Relaxed point defects in LaSrCu4 (P6/mmm)

Each is one defect in a periodic cell, named by the atoms that it adds and removes. Nearby atoms may have rearranged, and its site needn't be the most stable one. Unless it was free, the lattice is the bulk crystal's, which may come from another functional.

One interstitial H atom (Cu12HLa3Sr3), relaxed in r2SCAN with the lattice free:
19
Lattice="-6.4047 -3.6977 0 6.4047 -3.6977 0 0 0 8.2045" pbc="T T T"
La -6.402 -3.697 0.005
La -2.139 -3.697 0.005
La 2.134 -3.703 0.005
H -4.271 -2.467 0.005
Cu -4.271 -2.467 1.853
Cu -0.028 -4.917 1.969
Cu -0.001 -2.467 1.972
Cu 4.269 -2.467 1.972
Cu 2.134 -1.265 1.969
Cu -2.109 -1.219 1.969
Sr -6.364 -3.675 4.108
Sr -2.177 -3.675 4.108
Sr 2.134 -3.747 4.108
Cu -0.028 -4.917 6.247
Cu -0.001 -2.467 6.243
Cu 4.269 -2.467 6.243
Cu 2.134 -1.265 6.247
Cu -2.109 -1.219 6.247
Cu -4.271 -2.467 6.362
